Relaxed structures from a DFT study of the reaction O-H* + O-AlMe2* → (O)2AlMe* + CH4 (later ligand exchange; following O-H* + AlMe3 → O-AlMe2* + CH4; the grafted Al is bonded to one O and one OH of the surface) on hydroxylated α-Al2O3(0001), with 15.3 bridging OH per nm²

They can include metastable forms and reference structures, such as a clean host or a free molecule. Learned potentials proposed many of the starting structures, and made any amorphous part.

A slab (Al50CH22O84), relaxed in r2SCAN+rVV10 with the first 35 atoms held:
157
Lattice="12.5758 0 0 -6.2879 10.891 0 0 0 22.5" pbc="T T F"
Al 0.001 0 6
Al 8.085 1.556 6
Al 3.594 3.112 6
Al -0.897 4.668 6
Al 7.187 6.224 6
Al 2.696 7.78 6
Al -1.796 9.335 6
O 11.002 0.59 6.137
O 1.299 1.069 6.137
O 3.871 1.453 6.137
O 6.511 2.146 6.137
O 9.383 2.625 6.137
O -0.621 3.009 6.137
O 2.019 3.702 6.137
O 4.892 4.181 6.137
O 7.464 4.565 6.137
O -2.472 5.258 6.137
O 0.401 5.737 6.137
O 2.972 6.121 6.137
O 5.612 6.814 6.137
O -4.091 7.293 6.137
O -1.519 7.677 6.137
O 1.121 8.369 6.137
O 3.994 8.848 6.137
O 6.565 9.233 6.137
O -3.37 9.925 6.137
O -0.498 10.404 6.137
O 2.074 10.788 6.137
Al 5.39 1.038 7.002
Al 0.899 2.594 7.002
Al 8.984 4.149 7.002
Al 4.492 5.705 7.002
Al 0.001 7.261 7.002
Al -4.49 8.817 7.002
Al 3.594 10.373 7.002
Al 2.694 0.518 7.282
Al 10.779 2.074 7.281
Al 6.292 3.63 7.282
Al 1.796 5.188 7.278
Al -2.695 6.743 7.278
Al 5.39 8.298 7.283
Al 0.901 9.855 7.28
O 4.275 0.07 8.282
O 6.789 0.559 8.279
O 9.6 0.931 8.279
O -0.214 1.619 8.281
O 2.298 2.117 8.283
O 5.11 2.492 8.285
O 7.869 3.174 8.283
O 10.379 3.667 8.275
O 0.615 4.045 8.283
O 3.381 4.727 8.281
O 5.891 5.222 8.285
O 8.699 5.598 8.278
O -1.124 6.293 8.266
O 1.402 6.786 8.275
O 4.211 7.154 8.279
O 6.971 7.843 8.281
O -3.095 8.341 8.276
O -0.287 8.717 8.277
O 2.48 9.4 8.281
O 4.993 9.892 8.28
O -4.775 10.269 8.279
Al 8.091 1.55 9.154
Al 3.601 3.106 9.15
Al -0.918 4.669 9.151
Al 7.195 6.222 9.155
Al 2.701 7.785 9.163
Al -1.804 9.34 9.152
Al -6.286 10.886 9.154
Al 5.395 1.034 9.616
Al 0.891 2.588 9.61
Al 8.981 4.144 9.619
Al 4.507 5.704 9.606
Al -0.018 7.291 9.588
Al -4.494 8.814 9.614
Al 3.596 10.364 9.62
O 0.168 5.649 10.401
O 2.982 6.321 10.443
O 8.364 0.113 10.466
O 11.191 0.476 10.47
O 1.12 0.966 10.467
O 3.869 1.68 10.465
O 6.7 2.03 10.47
O 9.201 2.514 10.471
O -0.616 3.231 10.462
O 2.22 3.604 10.475
O 4.696 4.086 10.504
O 7.461 4.783 10.468
O -2.289 5.13 10.473
O 5.803 6.698 10.469
O 8.303 7.182 10.465
O -1.528 7.903 10.454
O 1.308 8.242 10.464
O 3.804 8.73 10.473
O 6.566 9.455 10.465
O -3.186 9.813 10.467
O -0.68 10.295 10.468
Al 1.712 5.228 11.192
Al 2.699 0.511 11.388
Al 10.788 2.076 11.396
Al 6.302 3.623 11.396
Al -2.684 6.724 11.384
Al 5.389 8.295 11.391
Al 0.913 9.835 11.387
Al 12.558 0.021 11.727
Al 8.071 1.564 11.727
Al 3.583 3.119 11.733
Al 7.169 6.243 11.727
Al -1.813 9.346 11.724
Al -0.87 4.667 11.76
Al 2.656 7.741 11.775
O 6.947 0.427 12.611
H 4.834 0.586 12.646
O 9.613 1.098 12.57
O -0.41 1.546 12.627
O 2.459 1.998 12.619
O 5.131 2.635 12.562
O 7.671 3.09 12.632
O -2.015 3.552 12.63
O 0.687 4.279 12.578
O 6.046 5.104 12.625
O 8.71 5.759 12.569
O -1.305 6.216 12.607
O 1.632 6.56 12.606
H -0.562 6.845 12.619
O 4.243 7.305 12.565
O 6.773 7.766 12.627
O -2.94 8.215 12.605
H 7.529 8.376 12.646
O -0.267 8.857 12.557
O 2.271 9.294 12.634
O 5.143 9.778 12.611
O -4.762 10.435 12.568
O -2.213 10.87 12.625
H 0.33 2.177 12.663
H 8.426 3.702 12.657
H 3.037 9.892 12.655
H 3.997 5.219 12.813
O 3.254 4.58 12.853
H 7.337 0.138 13.439
H 2.856 1.695 13.439
H 6.46 4.816 13.443
H -2.555 7.933 13.438
H 5.53 9.492 13.442
H 9.781 1.349 13.478
H 5.308 2.859 13.475
H -1.61 3.268 13.454
H 8.884 6.011 13.476
H 4.388 7.552 13.477
H -0.076 9.07 13.47
H -4.599 10.683 13.478
Al 1.693 5.186 13.685
C 1.631 5.185 15.625
H 1.688 4.173 16.037
H 0.699 5.625 15.994
H 2.449 5.757 16.07

A slab (Al50CH22O84), relaxed in r2SCAN+rVV10 with the first 35 atoms held:
157
Lattice="12.5758 0 0 -6.2879 10.891 0 0 0 22.5" pbc="T T F"
Al 0.001 0 6
Al 8.085 1.556 6
Al 3.594 3.112 6
Al -0.897 4.668 6
Al 7.187 6.224 6
Al 2.696 7.78 6
Al -1.796 9.335 6
O 11.002 0.59 6.137
O 1.299 1.069 6.137
O 3.871 1.453 6.137
O 6.511 2.146 6.137
O 9.383 2.625 6.137
O -0.621 3.009 6.137
O 2.019 3.702 6.137
O 4.892 4.181 6.137
O 7.464 4.565 6.137
O -2.472 5.258 6.137
O 0.401 5.737 6.137
O 2.972 6.121 6.137
O 5.612 6.814 6.137
O -4.091 7.293 6.137
O -1.519 7.677 6.137
O 1.121 8.369 6.137
O 3.994 8.848 6.137
O 6.565 9.233 6.137
O -3.37 9.925 6.137
O -0.498 10.404 6.137
O 2.074 10.788 6.137
Al 5.39 1.038 7.002
Al 0.899 2.594 7.002
Al 8.984 4.149 7.002
Al 4.492 5.705 7.002
Al 0.001 7.261 7.002
Al -4.49 8.817 7.002
Al 3.594 10.373 7.002
Al 2.694 0.518 7.281
Al 10.779 2.073 7.282
Al 6.292 3.63 7.281
Al 1.796 5.188 7.278
Al -2.695 6.743 7.278
Al 5.39 8.298 7.283
Al 0.901 9.855 7.28
O 4.275 0.07 8.282
O 6.79 0.559 8.279
O 9.6 0.931 8.279
O -0.214 1.619 8.281
O 2.298 2.117 8.282
O 5.11 2.492 8.284
O 7.869 3.174 8.282
O 10.379 3.667 8.275
O 0.615 4.045 8.283
O 3.381 4.727 8.281
O 5.892 5.223 8.284
O 8.699 5.598 8.278
O -1.124 6.293 8.266
O 1.402 6.786 8.275
O 4.211 7.154 8.279
O 6.971 7.843 8.281
O -3.094 8.341 8.276
O -0.287 8.717 8.277
O 2.479 9.4 8.281
O 4.993 9.892 8.28
O -4.775 10.269 8.278
Al 3.601 3.106 9.148
Al 8.092 1.551 9.154
Al -0.917 4.669 9.151
Al 7.195 6.222 9.155
Al 2.701 7.785 9.164
Al -1.804 9.34 9.152
Al -6.286 10.886 9.154
Al 5.395 1.034 9.615
Al 0.891 2.587 9.61
Al 8.981 4.145 9.619
Al 4.507 5.704 9.606
Al -0.017 7.29 9.589
Al -4.494 8.814 9.614
Al 3.596 10.365 9.62
O 0.17 5.649 10.402
O 2.981 6.321 10.445
O 8.364 0.114 10.466
O 11.191 0.477 10.47
O 1.12 0.966 10.467
O 3.87 1.68 10.464
O 6.7 2.03 10.47
O 9.201 2.515 10.47
O -0.616 3.231 10.462
O 2.22 3.603 10.473
O 4.697 4.085 10.501
O 7.461 4.784 10.468
O -2.288 5.13 10.473
O 5.803 6.698 10.469
O 8.303 7.182 10.465
O -1.528 7.903 10.454
O 1.308 8.241 10.466
O 3.804 8.73 10.473
O 6.566 9.456 10.465
O -3.186 9.814 10.466
O -0.68 10.295 10.467
Al 1.715 5.225 11.196
Al 2.699 0.511 11.388
Al 10.788 2.076 11.395
Al 6.302 3.624 11.395
Al -2.684 6.724 11.384
Al 5.388 8.295 11.391
Al 0.912 9.836 11.388
Al 12.557 0.022 11.727
Al 8.07 1.565 11.728
Al 3.584 3.117 11.729
Al 7.169 6.244 11.727
Al -1.813 9.347 11.723
Al -0.87 4.668 11.76
Al 2.654 7.741 11.778
O 6.947 0.428 12.611
H 4.834 0.587 12.646
O 9.613 1.099 12.57
O -0.41 1.546 12.627
O 2.459 1.999 12.618
O 5.13 2.636 12.562
O 7.671 3.09 12.631
O -2.015 3.553 12.63
O 0.687 4.279 12.579
O 6.046 5.105 12.623
O 8.711 5.759 12.569
O -1.305 6.216 12.608
O 1.631 6.56 12.614
H -0.562 6.844 12.623
O 4.242 7.304 12.564
O 6.772 7.766 12.627
O -2.942 8.216 12.602
H 7.529 8.376 12.646
O -0.269 8.859 12.559
O 2.271 9.295 12.635
O 5.143 9.778 12.611
O -4.763 10.436 12.568
O -2.213 10.871 12.625
H 0.329 2.178 12.664
H 8.426 3.703 12.656
H 3.038 9.892 12.654
O 3.252 4.585 12.836
H 3.993 5.226 12.796
H 7.338 0.14 13.44
H 2.858 1.695 13.438
H 6.455 4.818 13.444
H -2.562 7.939 13.439
H 5.528 9.492 13.442
H 9.781 1.349 13.478
H 5.304 2.864 13.475
H -1.61 3.268 13.454
H 8.886 6.009 13.475
H 4.389 7.549 13.478
H -0.084 9.083 13.47
H -4.6 10.686 13.477
Al 1.696 5.181 13.686
C 1.672 5.133 15.627
H 1.845 4.122 16.007
H 0.71 5.462 16.029
H 2.438 5.775 16.07

A slab (Al50CH22O84), relaxed in r2SCAN+rVV10 with the first 35 atoms held:
157
Lattice="12.5758 0 0 -6.2879 10.891 0 0 0 22.5" pbc="T T F"
Al 0.001 0 6
Al 8.085 1.556 6
Al 3.594 3.112 6
Al -0.897 4.668 6
Al 7.187 6.224 6
Al 2.696 7.78 6
Al -1.796 9.335 6
O 11.002 0.59 6.137
O 1.299 1.069 6.137
O 3.871 1.453 6.137
O 6.511 2.146 6.137
O 9.383 2.625 6.137
O -0.621 3.009 6.137
O 2.019 3.702 6.137
O 4.892 4.181 6.137
O 7.464 4.565 6.137
O -2.472 5.258 6.137
O 0.401 5.737 6.137
O 2.972 6.121 6.137
O 5.612 6.814 6.137
O -4.091 7.293 6.137
O -1.519 7.677 6.137
O 1.121 8.369 6.137
O 3.994 8.848 6.137
O 6.565 9.233 6.137
O -3.37 9.925 6.137
O -0.498 10.404 6.137
O 2.074 10.788 6.137
Al 5.39 1.038 7.002
Al 0.899 2.594 7.002
Al 8.984 4.149 7.002
Al 4.492 5.705 7.002
Al 0.001 7.261 7.002
Al -4.49 8.817 7.002
Al 3.594 10.373 7.002
Al 2.697 0.521 7.282
Al 10.779 2.076 7.281
Al 6.288 3.63 7.283
Al 1.796 5.185 7.281
Al -2.695 6.742 7.279
Al 5.391 8.298 7.28
Al 0.897 9.855 7.281
O 4.274 0.067 8.28
O 6.789 0.556 8.275
O 9.598 0.929 8.278
O -0.218 1.623 8.28
O 2.296 2.119 8.283
O 5.104 2.488 8.277
O 7.869 3.176 8.278
O 10.382 3.67 8.276
O 0.614 4.046 8.279
O 3.374 4.735 8.284
O 5.889 5.23 8.279
O 8.7 5.6 8.275
O -1.116 6.289 8.279
O 1.398 6.78 8.277
O 4.206 7.16 8.279
O 6.968 7.843 8.283
O -3.093 8.339 8.278
O -0.286 8.712 8.277
O 2.485 9.396 8.287
O 4.992 9.891 8.286
O -4.773 10.269 8.274
Al 0.008 0.007 9.145
Al 8.082 1.553 9.149
Al -0.9 4.667 9.149
Al 2.693 7.769 9.141
Al 3.596 3.11 9.166
Al 7.192 6.217 9.154
Al -1.795 9.338 9.154
Al 5.381 1.043 9.614
Al 0.899 2.602 9.617
Al 8.977 4.146 9.613
Al 4.481 5.696 9.61
Al -0.015 7.261 9.61
Al -4.479 8.814 9.604
Al 3.59 10.374 9.613
O 1.295 8.271 10.449
O 6.578 9.468 10.447
O 8.36 0.116 10.46
O 11.186 0.472 10.474
O 1.11 0.968 10.466
O 3.866 1.681 10.469
O 6.696 2.028 10.458
O 9.202 2.513 10.457
O -0.624 3.232 10.465
O 2.196 3.6 10.483
O 4.701 4.071 10.459
O 7.457 4.785 10.455
O -2.292 5.146 10.462
O 0.209 5.637 10.464
O 2.978 6.358 10.474
O 5.768 6.709 10.477
O 8.286 7.183 10.466
O -1.531 7.9 10.461
O 3.815 8.736 10.506
O -3.189 9.815 10.467
O -0.693 10.3 10.462
Al 5.438 8.32 11.312
Al 2.699 0.524 11.392
Al 10.777 2.075 11.39
Al 6.291 3.613 11.405
Al 1.783 5.189 11.403
Al -2.703 6.739 11.396
Al 0.88 9.869 11.383
Al 12.553 0.033 11.719
Al 8.066 1.575 11.718
Al -0.933 4.687 11.715
Al 7.155 6.208 11.737
Al 2.601 7.814 11.698
Al -1.825 9.353 11.728
Al 3.57 3.154 11.753
O 6.924 0.448 12.589
O 9.605 1.08 12.564
O -0.432 1.538 12.633
O 2.437 1.994 12.607
O 5.11 2.652 12.584
O 7.663 3.081 12.607
O 10.519 3.551 12.604
O 0.588 4.229 12.6
O 3.226 4.655 12.644
O 6.053 5.074 12.602
H 5.118 5.309 12.571
O 8.702 5.76 12.555
O -1.324 6.21 12.623
H -0.57 6.823 12.649
O 6.734 7.751 12.597
O -2.96 8.223 12.605
H 7.5 8.351 12.637
O -0.274 8.866 12.55
O 2.259 9.334 12.619
O 5.165 9.733 12.618
H 2.983 9.983 12.63
O -4.779 10.43 12.568
O -2.226 10.872 12.628
H 4.805 0.609 12.667
H 0.32 2.154 12.68
H 8.387 3.723 12.673
O 1.66 6.621 12.674
O 4.115 7.326 12.83
H 7.261 0.189 13.449
H 5.332 3.023 13.441
H -1.663 3.283 13.437
H -2.602 7.939 13.449
H 4.301 8.042 13.45
H 5.684 9.461 13.382
H 9.762 1.349 13.469
H 2.816 1.736 13.451
H 0.649 4.651 13.459
H 8.837 5.917 13.488
H -0.074 9.051 13.467
H -4.599 10.694 13.47
Al 3.015 6.039 13.646
C 3.153 6.059 15.584
H 4.117 5.663 15.918
H 3.058 7.067 15.997
H 2.38 5.45 16.061

A slab (Al50CH22O84), relaxed in r2SCAN+rVV10 with the first 35 atoms held:
157
Lattice="12.5758 0 0 -6.2879 10.891 0 0 0 22.5" pbc="T T F"
Al 0.001 0 6
Al 8.085 1.556 6
Al 3.594 3.112 6
Al -0.897 4.668 6
Al 7.187 6.224 6
Al 2.696 7.78 6
Al -1.796 9.335 6
O 11.002 0.59 6.137
O 1.299 1.069 6.137
O 3.871 1.453 6.137
O 6.511 2.146 6.137
O 9.383 2.625 6.137
O -0.621 3.009 6.137
O 2.019 3.702 6.137
O 4.892 4.181 6.137
O 7.464 4.565 6.137
O -2.472 5.258 6.137
O 0.401 5.737 6.137
O 2.972 6.121 6.137
O 5.612 6.814 6.137
O -4.091 7.293 6.137
O -1.519 7.677 6.137
O 1.121 8.369 6.137
O 3.994 8.848 6.137
O 6.565 9.233 6.137
O -3.37 9.925 6.137
O -0.498 10.404 6.137
O 2.074 10.788 6.137
Al 5.39 1.038 7.002
Al 0.899 2.594 7.002
Al 8.984 4.149 7.002
Al 4.492 5.705 7.002
Al 0.001 7.261 7.002
Al -4.49 8.817 7.002
Al 3.594 10.373 7.002
Al 2.694 0.518 7.281
Al 10.779 2.073 7.282
Al 6.292 3.63 7.281
Al 1.796 5.188 7.278
Al -2.695 6.743 7.278
Al 5.39 8.298 7.283
Al 0.901 9.855 7.28
O 4.275 0.07 8.282
O 6.79 0.559 8.279
O 9.6 0.931 8.279
O -0.214 1.619 8.281
O 2.298 2.117 8.283
O 5.111 2.492 8.285
O 7.869 3.174 8.282
O 10.379 3.667 8.275
O 0.615 4.045 8.283
O 3.381 4.727 8.281
O 5.891 5.222 8.284
O 8.699 5.598 8.279
O -1.124 6.293 8.266
O 1.402 6.786 8.275
O 4.211 7.154 8.279
O 6.971 7.843 8.281
O -3.094 8.341 8.276
O -0.287 8.717 8.277
O 2.48 9.401 8.281
O 4.993 9.892 8.28
O -4.775 10.269 8.278
Al 3.601 3.107 9.149
Al 8.092 1.551 9.153
Al -0.917 4.669 9.151
Al 7.195 6.222 9.155
Al 2.701 7.785 9.163
Al -1.804 9.34 9.153
Al -6.286 10.886 9.154
Al 5.395 1.034 9.616
Al 0.891 2.587 9.61
Al 8.981 4.145 9.619
Al 4.507 5.704 9.605
Al -0.018 7.291 9.588
Al -4.494 8.814 9.614
Al 3.596 10.364 9.62
O 0.168 5.649 10.401
O 2.982 6.321 10.443
O 8.365 0.114 10.465
O 11.191 0.476 10.471
O 1.12 0.966 10.467
O 3.87 1.68 10.464
O 6.7 2.03 10.47
O 9.201 2.515 10.47
O -0.616 3.231 10.462
O 2.22 3.604 10.475
O 4.696 4.086 10.503
O 7.461 4.783 10.468
O -2.288 5.13 10.473
O 5.803 6.699 10.469
O 8.303 7.182 10.465
O -1.528 7.903 10.454
O 1.308 8.242 10.464
O 3.804 8.73 10.473
O 6.566 9.456 10.465
O -3.186 9.813 10.467
O -0.68 10.294 10.468
Al 1.713 5.228 11.193
Al 2.7 0.511 11.388
Al 10.788 2.076 11.395
Al 6.302 3.623 11.395
Al -2.684 6.724 11.383
Al 5.39 8.295 11.392
Al 0.913 9.835 11.387
Al 12.558 0.021 11.727
Al 8.071 1.564 11.727
Al 3.583 3.119 11.732
Al 7.169 6.243 11.727
Al -1.813 9.346 11.724
Al -0.87 4.667 11.76
Al 2.657 7.742 11.775
O 6.947 0.428 12.61
H 4.835 0.586 12.646
O 9.613 1.098 12.57
O -0.41 1.546 12.627
O 2.459 1.998 12.619
O 5.13 2.635 12.562
O 7.671 3.089 12.631
O -2.014 3.551 12.63
O 0.688 4.28 12.578
O 6.046 5.104 12.624
O 8.71 5.759 12.569
O -1.305 6.216 12.607
O 1.632 6.561 12.606
H -0.562 6.845 12.618
O 4.243 7.305 12.564
O 6.773 7.766 12.627
O -2.94 8.214 12.605
H 7.529 8.376 12.647
O -0.267 8.857 12.557
O 2.271 9.294 12.634
O 5.143 9.778 12.611
O -4.762 10.436 12.568
O -2.213 10.87 12.626
H 0.33 2.177 12.664
H 8.425 3.703 12.658
H 3.037 9.893 12.655
O 3.253 4.582 12.849
H 3.996 5.221 12.809
H 7.335 0.139 13.44
H 2.86 1.694 13.437
H 6.455 4.818 13.444
H -2.552 7.932 13.437
H 5.528 9.493 13.443
H 9.779 1.353 13.477
H 5.308 2.86 13.474
H -1.607 3.266 13.453
H 8.882 6.015 13.475
H 4.388 7.552 13.477
H -0.075 9.067 13.47
H -4.601 10.687 13.477
Al 1.694 5.186 13.685
C 1.638 5.185 15.626
H 1.752 4.179 16.04
H 0.687 5.576 15.997
H 2.428 5.802 16.064

A slab (Al50CH22O84), relaxed in r2SCAN+rVV10 with the first 35 atoms held:
157
Lattice="12.5758 0 0 -6.2879 10.891 0 0 0 22.5" pbc="T T F"
Al 0.001 0 6
Al 8.085 1.556 6
Al 3.594 3.112 6
Al -0.897 4.668 6
Al 7.187 6.224 6
Al 2.696 7.78 6
Al -1.796 9.335 6
O 11.002 0.59 6.137
O 1.299 1.069 6.137
O 3.871 1.453 6.137
O 6.511 2.146 6.137
O 9.383 2.625 6.137
O -0.621 3.009 6.137
O 2.019 3.702 6.137
O 4.892 4.181 6.137
O 7.464 4.565 6.137
O -2.472 5.258 6.137
O 0.401 5.737 6.137
O 2.972 6.121 6.137
O 5.612 6.814 6.137
O -4.091 7.293 6.137
O -1.519 7.677 6.137
O 1.121 8.369 6.137
O 3.994 8.848 6.137
O 6.565 9.233 6.137
O -3.37 9.925 6.137
O -0.498 10.404 6.137
O 2.074 10.788 6.137
Al 5.39 1.038 7.002
Al 0.899 2.594 7.002
Al 8.984 4.149 7.002
Al 4.492 5.705 7.002
Al 0.001 7.261 7.002
Al -4.49 8.817 7.002
Al 3.594 10.373 7.002
Al 2.694 0.518 7.281
Al 10.779 2.073 7.282
Al 6.292 3.63 7.281
Al 1.796 5.188 7.278
Al -2.695 6.743 7.278
Al 5.39 8.298 7.283
Al 0.901 9.855 7.28
O 4.275 0.07 8.282
O 6.79 0.559 8.279
O 9.6 0.931 8.279
O -0.214 1.619 8.281
O 2.298 2.117 8.283
O 5.11 2.492 8.284
O 7.869 3.174 8.282
O 10.379 3.667 8.275
O 0.615 4.045 8.283
O 3.381 4.727 8.281
O 5.891 5.223 8.284
O 8.699 5.598 8.279
O -1.124 6.293 8.266
O 1.402 6.786 8.275
O 4.211 7.154 8.279
O 6.971 7.843 8.281
O -3.094 8.341 8.276
O -0.287 8.717 8.277
O 2.48 9.401 8.281
O 4.993 9.892 8.28
O -4.775 10.269 8.279
Al 3.601 3.107 9.149
Al 8.091 1.551 9.153
Al -0.917 4.669 9.151
Al 7.195 6.222 9.155
Al 2.701 7.785 9.163
Al -1.803 9.34 9.153
Al -6.286 10.886 9.154
Al 5.395 1.034 9.616
Al 0.891 2.587 9.61
Al 8.981 4.145 9.619
Al 4.507 5.704 9.605
Al -0.017 7.29 9.588
Al -4.494 8.814 9.614
Al 3.596 10.365 9.62
O 0.169 5.649 10.401
O 2.982 6.321 10.443
O 8.365 0.114 10.465
O 11.191 0.477 10.471
O 1.12 0.966 10.467
O 3.87 1.68 10.464
O 6.7 2.03 10.47
O 9.201 2.515 10.47
O -0.616 3.231 10.462
O 2.22 3.604 10.474
O 4.696 4.086 10.502
O 7.461 4.784 10.468
O -2.288 5.13 10.473
O 5.803 6.699 10.469
O 8.303 7.182 10.465
O -1.528 7.903 10.454
O 1.308 8.242 10.464
O 3.804 8.73 10.473
O 6.566 9.456 10.465
O -3.186 9.813 10.467
O -0.68 10.295 10.468
Al 1.714 5.227 11.194
Al 2.7 0.511 11.388
Al 10.788 2.076 11.395
Al 6.302 3.623 11.395
Al -2.684 6.724 11.383
Al 5.389 8.295 11.391
Al 0.913 9.836 11.388
Al 12.558 0.021 11.728
Al 8.071 1.565 11.727
Al 3.583 3.119 11.731
Al 7.169 6.243 11.727
Al -1.813 9.346 11.724
Al -0.87 4.667 11.76
Al 2.656 7.742 11.775
O 6.947 0.428 12.61
H 4.835 0.586 12.646
O 9.613 1.099 12.57
O -0.41 1.546 12.627
O 2.459 1.999 12.619
O 5.13 2.636 12.562
O 7.671 3.09 12.632
O -2.014 3.552 12.63
O 0.687 4.28 12.579
O 6.045 5.105 12.624
O 8.711 5.759 12.569
O -1.305 6.217 12.607
O 1.631 6.562 12.607
H -0.561 6.844 12.618
O 4.242 7.305 12.564
O 6.773 7.766 12.627
O -2.939 8.214 12.606
H 7.529 8.376 12.647
O -0.267 8.857 12.557
O 2.271 9.295 12.634
O 5.143 9.778 12.611
O -4.762 10.435 12.568
O -2.213 10.871 12.626
H 0.331 2.176 12.664
H 8.425 3.703 12.658
H 3.037 9.894 12.655
O 3.251 4.584 12.844
H 3.994 5.224 12.804
H 7.334 0.14 13.44
H 2.856 1.696 13.439
H 6.453 4.819 13.445
H -2.55 7.931 13.437
H 5.527 9.493 13.443
H 9.78 1.352 13.478
H 5.309 2.859 13.475
H -1.606 3.266 13.452
H 8.882 6.015 13.475
H 4.388 7.551 13.477
H -0.074 9.065 13.47
H -4.598 10.681 13.478
Al 1.693 5.188 13.685
C 1.648 5.183 15.626
H 1.808 4.182 16.038
H 0.685 5.534 16.007
H 2.416 5.832 16.058
